Relaxed structures from a DFT study of the 180° domain wall on (11-20) in wurtzite ZnO

They can include metastable forms and reference structures, such as a clean host or a free molecule. Learned potentials proposed many of the starting structures, and made any amorphous part.

The unit cell (ZnO), relaxed in r2SCAN+rVV10:
{"group": "P6_3mc", "cell": {"a": 3.323, "c": 5.018}, "sites": [["O", "2b", "1/3", "2/3", 0.4486], ["Zn", "2b", "1/3", "2/3", 0.0514]]}

The unit cell (ZnO), relaxed in LDA:
{"group": "P6_3mc", "cell": {"a": 3.283, "c": 4.983}, "sites": [["O", "2b", "1/3", "2/3", 0.4477], ["Zn", "2b", "1/3", "2/3", 0.0523]]}

The unit cell (ZnO), relaxed in HSE06:
{"group": "P6_3mc", "cell": {"a": 3.347, "c": 5.061}, "sites": [["O", "2b", "1/3", "2/3", 0.4478], ["Zn", "2b", "1/3", "2/3", 0.0522]]}

The unit cell (ZnO), relaxed in r2SCAN:
{"group": "P6_3mc", "cell": {"a": 3.333, "c": 5.04}, "sites": [["O", "2b", "1/3", "2/3", 0.4481], ["Zn", "2b", "1/3", "2/3", 0.0519]]}

The unit cell (ZnO), relaxed in PBEsol:
{"group": "P6_3mc", "cell": {"a": 3.327, "c": 5.045}, "sites": [["O", "2b", "1/3", "2/3", 0.4476], ["Zn", "2b", "1/3", "2/3", 0.0524]]}
